Relaxed point defects in BeO (P63mc)

Each is one defect in a periodic cell, named by the atoms that it adds and removes. Nearby atoms may have rearranged, and its site needn't be the most stable one. Unless it was free, the lattice is the bulk crystal's, which may come from another functional.

One interstitial Si atom (Be52O52Si, charge +2), loosely relaxed in r2SCAN:
105
Lattice="6.7263 6.9901 0 -2.6905 9.3202 0 4.0358 2.33 8.7397" pbc="T T T"
Be 1.344 3.884 0.008
Be 0.004 6.2 0
Be -1.312 8.507 0.007
Be 1.277 8.541 0.01
Be 2.641 10.937 0.012
Be 1.327 13.195 0.036
Be 4.04 13.199 0.013
Be -0.023 10.855 0.054
Be 4.995 7.925 0.993
O 6.263 8.752 1.443
O 3.795 8.656 1.475
O 2.678 6.213 1.649
O 5.293 6.419 1.602
O -1.157 8.349 1.627
O 5.325 10.941 1.639
O 1.325 3.836 1.661
O 4.023 3.91 1.685
O 0.037 6.141 1.656
O 1.334 8.535 1.663
O -0.022 10.823 1.718
O 2.656 10.927 1.658
O 4.032 13.217 1.672
Be 2.672 3.068 2.225
Be 1.357 5.393 2.19
Be 3.972 5.438 2.217
Be 0.121 7.65 2.206
Be 2.644 7.769 2.177
Be 1.377 10.095 2.21
Be 3.99 10.153 2.161
Be 6.655 10.195 2.173
Be 5.391 12.421 2.196
Be 2.674 12.452 2.216
Be 4.33 14.607 2.279
Be -1.063 9.813 2.422
Si 6.326 7.479 2.537
O 1.374 5.418 3.838
O 4.073 5.439 3.845
O 2.731 7.764 3.817
O 4.063 10.077 3.806
O 6.759 10.056 3.823
O 5.4 12.412 3.841
O 2.722 3.097 3.875
O 0.049 7.732 3.862
O 5.451 7.749 3.918
O 1.408 10.086 3.861
O 2.71 12.427 3.862
O 4.086 14.733 3.878
O 8.272 7.725 4.081
Be 1.375 3.886 4.368
Be 4.056 3.875 4.39
Be 2.707 6.221 4.366
Be 1.383 8.533 4.39
Be 4.027 8.56 4.374
Be 2.73 10.867 4.379
Be 5.391 10.858 4.365
Be 4.057 13.151 4.419
Be 6.748 13.18 4.385
Be 5.394 6.119 4.473
Be 6.911 8.593 4.52
Be 0.129 10.884 4.472
Be 5.472 15.484 4.501
O 2.698 6.228 6
O 1.358 8.544 6.035
O 4.055 8.538 6.008
O 2.712 10.871 6.03
O 5.38 10.873 5.997
O 8.059 10.883 6.021
O 6.717 13.206 6.021
O 4.034 3.889 6.053
O 5.403 6.197 6.053
O 6.758 8.543 6.073
O 9.465 8.56 6.116
O 4.034 13.191 6.053
O 5.392 15.501 6.1
Be 2.668 3.129 6.519
Be 4.029 5.46 6.543
Be 4.051 10.089 6.549
Be 6.694 10.102 6.532
Be 8.068 12.47 6.504
Be 8.094 7.743 6.583
Be 2.703 7.776 6.555
Be 5.386 7.76 6.571
Be 1.392 10.085 6.57
Be 2.696 12.412 6.568
Be 5.38 12.421 6.567
Be 4.048 14.727 6.617
Be 6.746 14.747 6.591
O 8.028 12.519 8.146
O 4.019 5.482 8.169
O 2.688 7.787 8.203
O 5.381 7.753 8.209
O 8.058 7.757 8.228
O 4.032 10.08 8.183
O 6.629 10.089 8.153
O 9.317 10.113 8.203
O 5.36 12.426 8.229
O 6.718 14.787 8.234
O 8.083 17.084 8.232
O 6.715 5.413 8.259
O 2.654 12.42 8.253
Be 4.052 3.967 8.592
Be 9.416 8.462 8.582
Be 7.738 11.07 8.558
Be 6.695 8.536 8.735
Be 9.395 13.25 8.723

One interstitial Si atom (Be52O52Si, charge +4), loosely relaxed in r2SCAN:
105
Lattice="6.7263 6.9901 0 -2.6905 9.3202 0 4.0358 2.33 8.7397" pbc="T T T"
Be 1.354 3.899 0.043
Be 0.003 6.204 0.032
Be 2.665 6.224 0.041
Be 1.315 8.544 0.025
Be 2.69 10.869 0.024
Be 5.387 10.864 0.029
Be 1.354 13.215 0.039
Be 5.278 7.847 1.347
Be -1.227 10.104 1.284
Be 4.109 14.644 1.292
O 3.974 8.58 1.594
O 0.049 10.898 1.59
O 4.048 13.144 1.587
O 1.336 3.863 1.681
O 4.052 3.911 1.686
O -0.015 6.239 1.673
O 2.714 6.216 1.68
O 5.488 6.269 1.73
O 1.3 8.547 1.674
O 5.401 10.842 1.674
O 2.688 10.877 1.679
O 6.739 8.415 1.763
O -1.452 8.609 1.832
Be 2.687 3.117 2.198
Be 1.342 5.44 2.205
Be 2.667 7.762 2.197
Be 1.35 10.09 2.195
Be 4.035 10.113 2.197
Be 2.687 12.429 2.193
Be 5.4 12.417 2.197
Be 4.011 5.427 2.258
Be 0.01 7.755 2.262
Be 6.735 10.117 2.257
Si 6.748 6.986 2.927
O 1.344 5.435 3.847
O 2.712 7.765 3.836
O 5.37 12.449 3.834
O 2.678 3.086 3.859
O 4.036 5.427 3.891
O 5.5 7.696 3.909
O 0.01 7.767 3.891
O 1.331 10.1 3.873
O 4.034 10.089 3.855
O 6.721 10.1 3.883
O 2.696 12.435 3.876
O 4.033 14.89 3.937
O 7.961 7.709 3.951
Be -0.019 10.869 4.336
Be 2.694 10.868 4.31
Be 4.053 13.217 4.344
Be 1.339 3.905 4.383
Be 4.016 3.871 4.365
Be 2.669 6.215 4.383
Be 1.371 8.524 4.38
Be 4.033 8.537 4.351
Be 5.372 10.901 4.377
Be 6.735 13.189 4.387
Be 5.284 6.162 4.556
Be 6.714 8.662 4.562
Be 5.488 15.473 4.564
O 2.688 6.216 6.025
O 1.352 8.534 6.043
O 4.06 8.524 6.002
O 5.384 10.884 6.015
O 8.068 10.877 6.05
O 4.042 13.231 6.02
O 6.727 13.201 6.025
O 4.022 3.878 6.096
O 5.364 6.209 6.113
O 9.396 8.539 6.061
O 6.717 8.563 6.118
O 5.4 15.53 6.114
O 2.677 10.879 6.2
Be 1.291 10.045 6.428
Be 2.721 12.491 6.411
Be 2.647 3.112 6.461
Be 2.715 7.753 6.548
Be 4.135 10.035 6.515
Be 5.404 12.426 6.545
Be 4.004 5.483 6.577
Be 5.373 7.768 6.628
Be 8.035 7.755 6.597
Be 6.711 10.124 6.595
Be 8.068 12.451 6.551
Be 6.734 14.72 6.591
Be 4.04 14.774 6.603
Be 2.732 10.845 8.03
O 4.036 5.438 8.226
O 6.741 5.468 8.227
O 2.718 7.738 8.196
O 8.067 7.776 8.242
O 4.052 10.073 8.181
O 6.688 10.107 8.222
O 5.402 12.419 8.194
O 8.068 12.456 8.202
O 6.713 14.734 8.22
O 5.378 7.767 8.257
O 9.398 10.106 8.339
O 2.714 12.434 8.322
O 8.072 17.067 8.33
Be 4.04 3.928 8.407
Be 9.371 8.517 8.529
Be 7.901 10.976 8.692
Be 4.206 13.301 8.689
Be 8.083 15.336 8.685

One interstitial Si atom (Be52O52Si), loosely relaxed in r2SCAN:
105
Lattice="6.7263 6.9901 0 -2.6905 9.3202 0 4.0358 2.33 8.7397" pbc="T T T"
Be 2.716 10.865 0.014
Be 1.342 13.191 0.003
Be 4.026 13.235 0.004
Si 0.506 1.646 1.436
O 1.304 8.509 1.645
O 3.784 8.46 1.613
O 0.166 10.835 1.636
O 5.281 11.162 1.605
O 1.241 3.744 1.662
O 4.015 3.876 1.657
O 2.652 6.139 1.653
O 0.021 6.2 1.65
O 5.363 6.288 1.664
O -1.279 8.46 1.664
O 2.731 10.872 1.652
O 3.979 13.303 1.654
O 5.81 9.101 2.016
Be 4.102 10.055 2.141
Be 2.721 3.042 2.211
Be 1.33 5.406 2.187
Be 4.025 5.417 2.18
Be 0.026 7.709 2.192
Be 2.578 7.706 2.185
Be 1.448 10.058 2.175
Be 2.697 12.425 2.174
Be 5.317 12.582 2.181
Be 4.026 14.828 2.196
Be 5.081 7.765 2.309
Be 6.455 10.462 2.408
Be -1.014 9.866 2.48
O 2.698 3.073 3.849
O 1.348 5.407 3.822
O 4.038 5.415 3.831
O 2.674 7.741 3.839
O 1.379 10.066 3.83
O 4.067 10.075 3.823
O 2.702 12.416 3.828
O 5.382 12.443 3.839
O 4.049 14.769 3.844
O 0.016 7.729 3.855
O 5.344 7.719 3.915
O 8.18 7.679 4.035
O 6.724 10.165 3.957
Be 2.72 10.839 4.33
Be 1.364 3.88 4.409
Be 4.047 3.865 4.353
Be 2.682 6.202 4.353
Be 5.391 6.192 4.386
Be 1.35 8.523 4.386
Be 4.024 8.532 4.403
Be 6.75 8.516 4.363
Be 0.063 10.85 4.441
Be 5.35 10.89 4.44
Be 4.047 13.215 4.35
Be 6.737 13.181 4.387
Be 5.406 15.467 4.464
O 4.054 3.874 6.008
O 2.671 6.221 5.975
O 5.405 6.199 6.008
O 1.338 8.54 6.027
O 4.039 8.528 6.032
O 6.738 8.526 6.032
O 2.708 10.82 5.958
O 5.371 10.87 6.046
O 8.085 10.872 6.032
O 4.076 13.203 5.973
O 6.747 13.186 6.028
O 9.448 8.538 6.054
O 5.391 15.493 6.082
Be 2.769 12.365 6.429
Be 2.68 3.091 6.534
Be 4.026 5.487 6.461
Be 2.684 7.772 6.548
Be 5.394 7.75 6.553
Be 8.085 7.75 6.569
Be 1.366 10.091 6.563
Be 4.04 10.074 6.562
Be 6.728 10.076 6.554
Be 5.404 12.418 6.56
Be 8.085 12.418 6.567
Be 4.039 14.73 6.562
Be 6.741 14.737 6.584
O 3.991 5.543 8.042
O 2.848 12.311 7.99
O 9.411 10.1 8.15
O 6.719 5.407 8.209
O 5.386 7.734 8.212
O 2.673 7.81 8.177
O 8.084 7.758 8.223
O 4.059 10.057 8.198
O 6.719 10.06 8.183
O 5.434 12.405 8.195
O 8.086 12.422 8.215
O 6.734 14.752 8.225
O 8.083 17.108 8.211
Be 4.142 3.902 8.259
Be 5.341 6.165 8.687
Be 4.041 8.526 8.727
Be 6.723 8.515 8.732
Be 9.429 8.579 8.736
Be 5.391 10.846 8.727
Be 2.733 10.854 8.714
Be 8.05 10.851 8.736
Be 4.084 13.154 8.694
Be 9.401 13.263 8.713

One interstitial Si atom (Be52O52Si, charge -2), loosely relaxed in r2SCAN:
105
Lattice="6.7263 6.9901 0 -2.6905 9.3202 0 4.0358 2.33 8.7397" pbc="T T T"
Be 0.027 1.553 0.014
Be -0.022 6.265 0.015
Be 4.051 8.543 0.007
Be 2.643 10.855 0.018
Be 5.359 10.898 0.013
Be 3.994 13.213 0.001
O 1.495 8.424 1.547
Si -1.502 8.479 1.475
O -0.028 11.057 1.533
O 1.327 3.899 1.631
O 3.996 3.898 1.63
O 2.664 6.179 1.633
O 5.208 6.189 1.638
O 4.065 8.538 1.641
O 6.646 8.729 1.649
O 2.609 10.809 1.646
O 5.314 10.928 1.644
O 3.872 13.081 1.645
O 0.063 6.096 1.657
Be 2.672 3.158 2.143
Be 2.755 7.737 2.145
Be 1.353 5.393 2.185
Be 3.959 5.424 2.172
Be 5.438 7.75 2.166
Be 1.072 9.933 2.206
Be 3.979 10.097 2.154
Be 6.659 10.2 2.176
Be 2.589 12.327 2.163
Be 5.33 12.507 2.166
Be 1.316 1.037 2.288
Be 0.203 7.641 2.303
Be 3.74 14.598 2.343
O -0.356 9.116 2.601
O 2.679 3.122 3.813
O 4.003 5.441 3.834
O 2.7 7.746 3.813
O 5.357 7.775 3.832
O 4.005 10.095 3.818
O 6.673 10.167 3.833
O 2.646 12.408 3.834
O 5.345 12.437 3.825
O 1.361 5.381 3.85
O 1.322 10.083 3.895
O 3.939 14.729 3.935
O 0.122 7.56 4.001
O 7.945 7.997 3.993
Be 5.45 15.593 4.1
Be 4.004 3.895 4.34
Be 4.014 8.529 4.326
Be 2.649 10.858 4.34
Be 5.341 10.905 4.329
Be 1.335 3.865 4.368
Be 2.667 6.204 4.371
Be 5.345 6.234 4.394
Be 1.352 8.494 4.404
Be 6.628 8.625 4.421
Be -0.04 10.911 4.398
Be 6.729 13.101 4.432
Be 4.018 13.2 4.371
O 3.999 3.916 5.969
O 2.663 6.22 6.025
O 5.345 6.234 6.025
O 1.346 8.532 6.03
O 4.009 8.521 5.965
O 9.404 8.575 6.025
O 2.682 10.883 5.994
O 5.385 10.89 5.961
O 8.07 10.867 6.021
O 4.051 13.216 5.981
O 5.389 15.556 5.982
O 6.661 8.572 6.056
O 6.714 13.151 6.068
Be 4.07 10.072 6.432
Be 2.679 12.497 6.438
Be 8.047 7.766 6.515
Be 1.305 10.085 6.506
Be 6.694 14.75 6.524
Be 4.049 14.794 6.494
Be 2.69 3.116 6.563
Be 4.014 5.452 6.559
Be 2.674 7.775 6.564
Be 5.346 7.778 6.567
Be 6.718 10.107 6.552
Be 5.36 12.417 6.555
Be 8.059 12.417 6.58
O 4.146 10.053 7.992
O 2.691 12.565 7.994
O 6.716 5.487 8.139
O 8.009 17.064 8.102
O 4.009 5.468 8.191
O 2.671 7.789 8.207
O 5.362 7.775 8.194
O 8.053 7.772 8.173
O 6.766 10.095 8.17
O 9.432 10.104 8.204
O 5.351 12.414 8.184
O 8.061 12.427 8.215
O 6.69 14.739 8.185
Be 2.792 10.944 8.304
Be 5.363 6.232 8.716
Be 6.716 8.539 8.716
Be 9.409 8.539 8.733
Be 5.393 10.841 8.698
Be 4.003 13.249 8.68
Be 5.361 15.544 8.706

One interstitial Si atom (Be52O52Si, charge -4), loosely relaxed in r2SCAN:
105
Lattice="6.7263 6.9901 0 -2.6905 9.3202 0 4.0358 2.33 8.7397" pbc="T T T"
Be -0.033 6.256 -0.001
Be 4.112 8.563 0.023
Be 2.678 10.856 0.046
Be 5.408 10.923 0.032
Be 0.023 10.971 0.025
Be 3.954 13.234 0.034
Be 1.426 8.538 0.055
Be 0.073 1.077 0.231
Be -1.047 8.737 0.187
O 4.953 6.364 1.318
Si 4.078 15.558 1.507
O 4.039 3.941 1.623
O 1.381 4.018 1.645
O 0.057 6.195 1.587
O 2.651 6.233 1.642
O 1.714 8.581 1.559
O 6.808 8.889 1.649
O -0.492 8.959 1.647
O 0.061 11.117 1.628
O 3.91 12.868 1.64
O 4.187 8.632 1.663
O 2.645 10.829 1.671
O 5.399 10.948 1.679
Be 4.004 5.466 2.12
Be 1.233 9.974 2.105
Be 2.695 3.227 2.166
Be 1.344 5.53 2.17
Be 2.831 7.792 2.15
Be 5.566 7.873 2.194
Be -1.359 10.179 2.228
Be 4.054 10.152 2.169
Be 6.748 10.292 2.173
Be 2.601 12.333 2.18
Be 5.368 12.58 2.231
Be -0.542 7.551 2.338
Be 4.285 14.122 2.643
O 2.692 3.161 3.833
O 1.343 5.461 3.849
O 4.032 5.456 3.81
O 2.739 7.762 3.824
O 1.313 10.067 3.814
O 0.043 7.723 3.922
O 5.392 7.789 3.861
O 8.077 7.798 3.877
O 4.027 10.094 3.857
O 6.741 10.133 3.866
O 2.651 12.374 3.876
O 5.377 12.337 3.986
O 3.937 14.592 4.179
Be 1.349 8.509 4.317
Be -0.007 10.891 4.328
Be 5.34 15.448 4.269
Be 1.348 3.918 4.367
Be 4.046 3.907 4.365
Be 2.693 6.231 4.358
Be 5.377 6.202 4.37
Be 4.042 8.546 4.365
Be 6.739 8.559 4.353
Be 2.648 10.832 4.363
Be 5.383 10.832 4.417
Be 6.708 13.19 4.415
Be 4.023 13.077 4.536
O 9.379 8.595 5.937
O 4.055 3.92 6.005
O 2.678 6.225 6.007
O 5.354 6.255 6.037
O 1.35 8.499 5.951
O 4.014 8.553 6.016
O 6.701 8.565 5.987
O 2.655 10.855 6.029
O 8.07 10.906 6.005
O 5.381 15.529 6.008
O 5.378 10.841 6.061
O 4.045 13.135 6.123
O 6.723 13.183 6.059
Be 2.708 3.148 6.51
Be 8.037 7.755 6.479
Be 1.259 10.047 6.494
Be 4.023 14.767 6.529
Be 4.03 5.479 6.611
Be 2.664 7.783 6.563
Be 5.359 7.791 6.558
Be 4.009 10.097 6.582
Be 6.744 10.095 6.561
Be 2.676 12.419 6.594
Be 5.393 12.394 6.62
Be 8.077 12.445 6.584
Be 6.714 14.761 6.562
O 7.666 16.872 7.953
O 7.906 7.743 8.081
O 9.43 10.133 8.098
O 6.701 5.489 8.171
O 4.022 5.599 8.168
O 2.642 7.825 8.189
O 5.355 7.83 8.175
O 4.082 10.108 8.182
O 6.794 10.103 8.17
O 5.391 12.425 8.227
O 8.086 12.447 8.22
O 2.792 12.513 8.164
O 6.648 14.682 8.197
Be 9.249 8.53 8.513
Be 5.339 6.26 8.722
Be 6.69 8.568 8.731
Be 5.355 15.549 8.695

One interstitial Si atom (Be52O52Si, charge -3, atomic moments summing to 0.6 μB), loosely relaxed in r2SCAN:
105
Lattice="6.7263 6.9901 0 -2.6905 9.3202 0 4.0358 2.33 8.7397" pbc="T T T"
Be 0.019 1.556 0.017
Be 5.414 6.2 0.013
Be -0.022 6.253 0.017
Be 4.051 8.535 0.009
Be 2.642 10.857 0.024
Be 5.354 10.899 0.015
Be 4.001 13.24 0.011
O 1.549 8.412 1.516
Si -1.479 8.498 1.488
O -0.004 11.114 1.507
O 1.324 3.907 1.637
O 4.014 3.914 1.643
O 0.06 6.082 1.643
O 2.666 6.172 1.64
O 4.074 8.543 1.644
O 6.642 8.734 1.638
O 5.318 10.925 1.647
O 5.204 6.215 1.669
O 2.619 10.81 1.657
O 3.892 13.073 1.666
Be 2.678 3.178 2.143
Be 2.767 7.729 2.146
Be 1.345 5.401 2.187
Be 3.963 5.433 2.186
Be 5.446 7.759 2.18
Be 1.138 9.964 2.199
Be 3.991 10.097 2.163
Be 6.664 10.191 2.177
Be 2.601 12.334 2.178
Be 5.34 12.506 2.178
Be 1.359 1.037 2.269
Be 0.205 7.678 2.272
Be 3.749 14.606 2.325
O -0.171 9.231 2.632
Be 5.41 15.578 3.68
O 2.676 3.119 3.813
O 3.979 5.438 3.847
O 2.693 7.746 3.813
O 5.346 7.775 3.842
O 4.02 10.094 3.826
O 6.672 10.163 3.838
O 2.645 12.407 3.845
O 5.338 12.428 3.836
O 1.349 5.38 3.855
O 3.874 14.696 3.944
O 0.095 7.552 3.977
O 7.927 7.984 3.975
O 1.39 10.116 3.955
Be 3.999 3.887 4.348
Be 4.005 8.528 4.333
Be 5.348 10.901 4.34
Be 1.334 3.86 4.366
Be 2.652 6.206 4.372
Be 5.332 6.226 4.403
Be 1.314 8.502 4.38
Be 6.631 8.606 4.422
Be -0.047 10.877 4.377
Be 2.681 10.874 4.371
Be 6.713 13.113 4.432
Be 4.009 13.203 4.386
O 3.997 3.91 5.977
O 2.654 6.216 6.028
O 5.332 6.235 6.034
O 1.336 8.507 6.006
O 4 8.522 5.971
O 9.384 8.577 6.003
O 2.697 10.889 6.01
O 5.383 10.883 5.973
O 8.067 10.865 6.02
O 4.045 13.211 5.998
O 6.657 8.567 6.056
O 6.709 13.148 6.071
O 5.379 15.549 6.102
Be 1.284 10.069 6.446
Be 8.049 7.745 6.527
Be 4.064 10.072 6.454
Be 2.678 12.491 6.46
Be 4.057 14.803 6.508
Be 6.674 14.759 6.533
Be 2.685 3.102 6.559
Be 4.008 5.452 6.56
Be 2.658 7.774 6.56
Be 5.344 7.775 6.568
Be 6.72 10.097 6.551
Be 5.356 12.418 6.56
Be 8.05 12.415 6.58
O 4.123 10.044 8.011
O 2.672 12.55 8.013
O 7.973 17.033 8.005
O 4.003 5.473 8.191
O 6.698 5.489 8.154
O 2.667 7.786 8.206
O 5.365 7.775 8.193
O 8.056 7.782 8.201
O 6.769 10.089 8.161
O 9.432 10.101 8.203
O 5.35 12.412 8.185
O 8.058 12.422 8.218
O 6.697 14.728 8.213
Be 2.712 10.899 8.321
Be 5.362 6.232 8.722
Be 6.724 8.539 8.722
Be 5.382 10.837 8.698
Be 3.994 13.244 8.686
Be 5.361 15.545 8.703

One interstitial Si atom (Be52O52Si, charge -1, atomic moments summing to 0.5 μB), relaxed in r2SCAN:
105
Lattice="6.7263 6.9901 0 -2.6905 9.3202 0 4.0358 2.33 8.7397" pbc="T T T"
Be 4.052 8.548 0.004
Be 5.368 10.889 0.005
Si -1.628 8.394 1.32
O 1.315 3.894 1.637
O 3.986 3.894 1.633
O 2.616 6.202 1.639
O 5.138 6.206 1.642
O 1.445 8.497 1.611
O 4.062 8.551 1.644
O 2.622 10.807 1.644
O 5.348 10.892 1.645
O 0.007 10.989 1.601
O 3.865 13.019 1.646
O 0.004 6.201 1.676
O 6.724 8.607 1.669
Be 2.672 3.157 2.16
Be 1.314 5.412 2.189
Be 3.909 5.431 2.184
Be 5.396 7.743 2.176
Be 2.745 7.754 2.159
Be 1.262 10.041 2.175
Be 4.005 10.096 2.165
Be 6.681 10.144 2.182
Be 2.579 12.326 2.179
Be 5.319 12.462 2.171
Be 3.641 14.55 2.27
Be 1.404 1.049 2.363
Be 0.258 7.695 2.375
O -0.68 8.934 2.579
O 2.685 3.137 3.818
O 1.355 5.388 3.845
O 4.001 5.445 3.836
O 2.72 7.754 3.816
O 5.378 7.777 3.83
O 4.009 10.101 3.822
O 6.679 10.157 3.829
O 2.643 12.408 3.838
O 5.357 12.444 3.818
O 1.306 10.076 3.852
O 3.956 14.738 3.865
O 0.175 7.591 4.008
O 7.997 8.023 4.002
Be 5.435 15.584 4.141
Be 4.004 3.906 4.347
Be 4.033 8.529 4.334
Be 2.654 10.86 4.346
Be 5.354 10.91 4.331
Be 1.335 3.872 4.372
Be 2.67 6.209 4.376
Be 5.356 6.231 4.383
Be 1.386 8.507 4.418
Be 6.652 8.627 4.428
Be -0.015 10.934 4.415
Be 6.743 13.119 4.433
Be 4.027 13.211 4.352
O 4.002 3.92 5.972
O 2.668 6.223 6.027
O 5.358 6.229 6.021
O 1.358 8.54 6.029
O 4.02 8.52 5.966
O 9.413 8.581 6.027
O 2.685 10.884 6.005
O 5.393 10.897 5.958
O 8.07 10.87 6.025
O 4.057 13.228 5.965
O 5.387 15.557 5.971
O 6.668 8.575 6.06
O 6.718 13.161 6.064
Be 4.093 10.066 6.423
Be 2.685 12.519 6.424
Be 8.048 7.772 6.516
Be 1.297 10.082 6.509
Be 5.365 12.425 6.546
Be 4.051 14.792 6.503
Be 6.7 14.755 6.518
Be 2.691 3.121 6.563
Be 4.018 5.453 6.556
Be 2.681 7.775 6.563
Be 5.353 7.774 6.567
Be 6.72 10.113 6.562
Be 8.063 12.422 6.575
O 4.17 10.054 7.989
O 2.709 12.583 7.988
O 7.974 17.045 8.086
O 4.012 5.453 8.2
O 6.716 5.475 8.163
O 2.675 7.785 8.21
O 5.349 7.771 8.204
O 8.033 7.772 8.174
O 6.756 10.106 8.196
O 9.43 10.106 8.207
Be 2.834 10.971 8.206
O 5.355 12.419 8.19
O 8.064 12.431 8.215
O 6.683 14.737 8.18
Be 4.067 3.871 8.734
Be 5.36 6.227 8.718
Be 6.7 8.543 8.719
Be 9.381 8.539 8.727
Be 4.008 8.598 8.738
Be 5.391 10.859 8.711
Be 4.018 13.242 8.694
Be 6.692 13.193 8.732
Be 5.357 15.547 8.706
Be 8.023 15.525 8.73

One interstitial Si atom (Be52O52Si, charge +1, atomic moments summing to 0.7 μB), loosely relaxed in r2SCAN:
105
Lattice="6.7263 6.9901 0 -2.6905 9.3202 0 4.0358 2.33 8.7397" pbc="T T T"
Be 5.393 6.235 0.008
Be 4.019 8.535 0.005
Be 2.718 10.872 0.008
Be 1.351 13.198 0.001
Be 4.023 13.229 0.002
Si 0.631 1.798 1.321
O 1.319 8.507 1.649
O 3.85 8.511 1.636
O 0.193 10.843 1.64
O 5.267 11.077 1.632
O 1.234 3.657 1.653
O 4.021 3.886 1.66
O 2.66 6.149 1.659
O 0.014 6.17 1.652
O 5.364 6.278 1.672
O -1.283 8.454 1.654
O 2.719 10.885 1.656
O 3.986 13.28 1.655
O 6.002 8.992 2.089
Be 2.77 3.054 2.231
Be 1.334 5.432 2.201
Be 4.03 5.423 2.193
Be 0.032 7.688 2.19
Be 2.613 7.726 2.188
Be 1.463 10.052 2.187
Be 4.027 10.091 2.173
Be 2.694 12.435 2.185
Be 5.311 12.539 2.184
Be 4.021 14.807 2.196
Be 5.119 7.756 2.315
Be -0.968 9.838 2.368
Be 6.424 10.426 2.463
O 1.343 5.409 3.82
O 4.03 5.41 3.85
O 0.003 7.741 3.844
O 2.668 7.746 3.839
O 1.36 10.068 3.831
O 4.051 10.08 3.834
O 2.69 12.419 3.844
O 5.372 12.44 3.839
O 4.036 14.768 3.839
O 2.696 3.086 3.857
O 5.319 7.716 3.932
O 8.118 7.723 3.906
O 6.711 10.181 3.989
Be 2.701 10.841 4.346
Be 1.355 3.892 4.423
Be 4.044 3.869 4.373
Be 2.678 6.208 4.358
Be 5.38 6.192 4.392
Be 1.341 8.522 4.386
Be 4.007 8.53 4.412
Be 6.704 8.533 4.381
Be 0.031 10.853 4.411
Be 4.043 13.218 4.35
Be 6.724 13.189 4.384
Be 5.384 15.491 4.423
Be 5.333 10.901 4.461
O 2.67 6.223 5.986
O 5.399 6.199 6.019
O 1.334 8.54 6.026
O 4.03 8.528 6.042
O 6.732 8.53 6.032
O 9.424 8.53 6.029
O 2.699 10.821 5.969
O 8.08 10.875 6.042
O 4.077 13.204 5.976
O 6.742 13.191 6.023
O 5.386 15.513 6.047
O 4.051 3.871 6.076
O 5.362 10.871 6.062
Be 2.793 12.352 6.431
Be 2.644 3.068 6.528
Be 4.021 5.51 6.465
Be 5.388 7.759 6.549
Be 4.046 14.737 6.544
Be 8.074 7.749 6.568
Be 2.675 7.774 6.556
Be 1.352 10.086 6.556
Be 4.034 10.069 6.571
Be 6.722 10.082 6.562
Be 5.41 12.419 6.556
Be 8.079 12.425 6.568
Be 6.734 14.744 6.57
O 2.848 12.312 8.008
Be 4.11 3.868 8.099
O 3.997 5.531 8.073
O 6.727 5.408 8.201
O 5.391 7.739 8.215
O 2.671 7.796 8.194
O 8.084 7.759 8.22
O 4.059 10.052 8.207
O 6.73 10.064 8.198
O 9.417 10.093 8.163
O 5.443 12.402 8.194
O 8.084 12.424 8.214
O 6.728 14.754 8.217
O 8.079 17.103 8.208
Be 5.367 6.197 8.644
Be 4.037 8.519 8.729
Be 6.733 8.522 8.737
Be 2.73 10.835 8.71
Be 5.397 10.84 8.73
Be 4.127 13.155 8.664
Be 9.385 13.254 8.725

One interstitial Si atom (Be52O52Si, charge +3, atomic moments summing to 0.8 μB), loosely relaxed in r2SCAN:
105
Lattice="6.7263 6.9901 0 -2.6905 9.3202 0 4.0358 2.33 8.7397" pbc="T T T"
Be 1.336 3.902 0.014
Be 0 6.208 0.016
Be 2.66 6.226 0.023
Be 1.348 8.544 0.015
Be 2.705 10.843 0.026
Be 5.381 10.871 0.011
Be 1.342 13.218 0.018
Be -1.292 10.174 1.234
Be 3.996 14.672 1.238
O 5.326 6.183 1.526
O 6.728 8.614 1.515
O 0.033 10.885 1.58
O 4.035 13.17 1.584
O 1.344 3.892 1.654
O 4.031 3.88 1.662
O -0.012 6.233 1.661
O 2.684 6.219 1.665
O 1.33 8.546 1.667
O 4.037 8.55 1.657
O 2.689 10.865 1.674
O 5.381 10.883 1.663
O -1.382 8.565 1.755
Be 5.35 7.792 2.1
Be 2.677 3.109 2.179
Be 1.346 5.438 2.188
Be 4.008 5.417 2.182
Be 0.059 7.733 2.224
Be 2.689 7.764 2.193
Be 1.348 10.092 2.191
Be 4.036 10.109 2.197
Be 6.734 10.131 2.179
Be 2.68 12.426 2.181
Be 5.386 12.433 2.187
Si 7.059 6.801 3.009
O 2.681 3.082 3.833
O 1.347 5.425 3.833
O 4.044 5.437 3.84
O 2.693 7.77 3.843
O 6.722 10.086 3.835
O 5.378 12.443 3.836
O 0.028 7.752 3.883
O 5.373 7.773 3.912
O 1.342 10.1 3.865
O 4.021 10.108 3.867
O 2.701 12.44 3.856
O 8.041 7.675 4.017
O 4.099 14.831 4.012
Be 2.688 10.885 4.344
Be 1.343 3.887 4.367
Be 4.022 3.882 4.357
Be 2.671 6.211 4.367
Be 1.38 8.535 4.387
Be 3.987 8.568 4.395
Be 0.029 10.89 4.379
Be 5.378 10.889 4.365
Be 4.052 13.169 4.381
Be 6.75 13.164 4.386
Be 5.253 6.215 4.509
Be 6.657 8.658 4.514
Be 5.584 15.413 4.679
O 4.03 3.896 6.022
O 2.682 6.216 6.009
O 1.341 8.538 6.048
O 4.03 8.543 6.026
O 9.401 8.538 6.035
O 5.39 10.879 6.009
O 8.063 10.876 6.011
O 4.036 13.215 6.038
O 6.73 13.196 6.026
O 5.366 6.222 6.075
O 6.707 8.563 6.08
O 2.671 10.886 6.186
O 5.413 15.513 6.169
Be 2.664 3.125 6.514
Be 2.702 7.75 6.55
Be 1.274 10.056 6.498
Be 4.12 10.057 6.523
Be 5.403 12.418 6.548
Be 2.685 12.51 6.485
Be 4.004 5.463 6.561
Be 5.365 7.776 6.607
Be 8.042 7.778 6.596
Be 6.731 10.125 6.591
Be 8.075 12.424 6.555
Be 6.753 14.704 6.627
Be 4.022 14.768 6.602
Be 2.725 10.854 8.066
O 4.024 5.467 8.18
O 6.726 5.459 8.216
O 2.707 7.75 8.191
O 5.368 7.776 8.231
O 8.035 7.772 8.205
O 4.059 10.086 8.182
O 6.717 10.11 8.227
O 9.383 10.118 8.156
O 5.406 12.417 8.191
O 8.077 12.431 8.212
O 6.72 14.72 8.232
O 2.699 12.443 8.29
O 8.059 17.071 8.295
Be 3.92 3.969 8.626
Be 9.284 8.611 8.639
Be 8.036 10.9 8.737
Be 4.191 13.287 8.674
Be 8.08 15.355 8.684
